Relaxed structures from a DFT study of interstitial N in AlN (P63mc)

They can include metastable forms, forms that only their symmetry keeps from distorting, and reference structures, such as a clean host or a free molecule. Many lattices were held, and may come from another functional. Learned potentials proposed many of the starting structures, and made any amorphous part.

A supercell with the defect (80 Al and 81 N atoms, net moment 1 μB), relaxed in HSE06:
161
Lattice="-12.4285 0 0 6.2142 -5.3817 9.9579 -1.5536 13.4542 0" pbc="T T T"
Al -12.425 1.791 0.008
Al -6.221 1.802 0.017
Al -3.107 1.81 0.024
Al -7.772 4.484 0.001
Al -4.662 4.486 0.006
Al -1.55 4.485 0.001
Al -6.215 7.172 0.005
Al -3.107 7.172 0.005
Al -7.767 9.864 0.006
Al -1.554 9.863 0.006
Al -12.424 12.557 0.012
Al -9.324 12.556 0.013
N -10.874 4.395 1.789
N -10.872 -0.904 1.907
N -7.768 -0.903 1.908
N -4.654 -0.894 1.88
N -1.563 -0.905 1.877
N -9.316 1.772 1.892
N -6.22 1.799 1.913
N -3.106 1.805 1.916
N 0 1.774 1.901
N -7.777 4.488 1.906
N -4.661 4.484 1.906
N -1.544 4.489 1.907
N -9.313 7.187 1.864
N -6.221 7.168 1.907
N -3.101 7.169 1.908
N -0.006 7.187 1.865
N -10.875 9.863 1.901
N -7.764 9.863 1.9
N -4.662 9.864 1.884
N -1.556 9.862 1.9
Al -10.874 6.221 2.212
Al -10.872 0.888 2.49
Al -7.765 0.889 2.493
Al -4.66 0.897 2.481
Al -1.559 0.884 2.477
Al -9.324 3.564 2.475
Al -6.219 3.593 2.497
Al -3.103 3.596 2.499
Al 0.003 3.566 2.477
Al -7.784 6.283 2.497
Al -4.661 6.278 2.487
Al -1.537 6.284 2.498
Al -9.318 8.974 2.486
Al -6.211 8.968 2.481
Al -3.11 8.97 2.482
Al -0.002 8.974 2.487
Al -10.874 11.656 2.496
Al -7.757 11.663 2.474
Al -4.663 11.658 2.474
Al -1.562 11.663 2.473
N 1.555 5.775 3.994
N -9.32 -1.794 4.395
N -6.196 -1.774 4.379
N -3.114 -1.8 4.382
N -0.014 -1.772 4.377
N -7.749 0.875 4.39
N -4.658 0.907 4.387
N -1.576 0.877 4.38
N 1.555 0.883 4.394
N -9.278 3.504 4.382
N -0.044 3.507 4.384
N -6.217 3.597 4.397
N -3.104 3.602 4.398
N -7.787 6.296 4.406
N -4.66 6.278 4.387
N -1.533 6.298 4.407
N -9.287 9.035 4.382
N -6.211 8.966 4.386
N -3.11 8.971 4.388
N -0.034 9.036 4.385
Al -7.759 -0.909 4.972
Al -4.652 -0.883 4.973
Al -1.568 -0.901 4.97
Al 1.551 -0.907 4.978
Al -9.299 1.738 4.985
Al -0.025 1.738 4.98
Al -6.212 1.796 4.976
Al -3.107 1.801 4.972
Al 1.554 4.241 4.997
Al -7.78 4.482 4.985
Al -4.661 4.488 4.981
Al -1.541 4.486 4.986
Al -6.203 7.174 4.981
Al -3.119 7.177 4.982
Al -7.738 9.906 4.972
Al -4.663 9.864 4.973
Al -1.582 9.91 4.979
Al 1.554 9.87 4.988
N 1.552 6.62 5.064
Al -9.181 7.335 5.12
Al -0.14 7.337 5.122
N -6.202 -3.573 6.872
N -3.107 -3.593 6.871
N -0.013 -3.565 6.882
N 3.107 -3.586 6.892
N -7.767 -0.901 6.871
N -4.655 -0.891 6.879
N -1.557 -0.896 6.868
N 1.551 -0.9 6.881
N -6.213 1.794 6.881
N -3.107 1.798 6.879
N -0.006 1.776 6.88
N 3.111 1.776 6.883
N 1.554 4.416 6.87
N -7.773 4.489 6.885
N -4.661 4.489 6.878
N -1.548 4.492 6.885
N -6.202 7.174 6.88
N -3.119 7.176 6.881
N -9.231 7.241 6.987
N -0.091 7.245 6.989
Al 1.553 6.292 7.273
Al -3.099 -1.802 7.449
Al -6.214 -1.789 7.454
Al -0.008 -1.781 7.475
Al 3.107 -1.787 7.471
Al -7.766 0.888 7.465
Al -4.658 0.902 7.464
Al -1.557 0.891 7.464
Al 1.552 0.892 7.473
Al -6.215 3.593 7.46
Al -3.106 3.595 7.46
Al -0.008 3.571 7.48
Al 3.115 3.571 7.481
Al -7.737 6.278 7.51
Al -4.66 6.281 7.475
Al -1.584 6.28 7.512
Al -6.213 8.969 7.467
Al -3.107 8.971 7.47
Al -0.016 9.018 7.524
Al 3.122 9.015 7.52
N -6.23 -1.806 9.343
N -3.088 -1.811 9.339
N 1.551 6.273 9.291
N -4.661 -4.487 9.367
N -1.548 -4.489 9.37
N 1.553 -4.457 9.406
N 4.656 -4.464 9.402
N -0.003 -1.787 9.376
N 3.107 -1.784 9.374
N -4.659 0.891 9.379
N -1.55 0.892 9.361
N 1.553 0.897 9.375
N 4.657 0.893 9.361
N -6.213 3.595 9.358
N -3.108 3.596 9.358
N -0.005 3.58 9.373
N 3.112 3.581 9.374
N -7.753 6.272 9.395
N -4.66 6.28 9.374
N -1.567 6.272 9.397
Al -4.658 -0.944 9.886
Al -6.231 1.806 9.924
Al -3.089 1.807 9.924
Al 1.553 4.501 9.927
Al 0.016 7.172 9.919
Al 3.09 7.166 9.917
Al -3.103 -3.598 9.952
Al -4.661 4.486 9.957
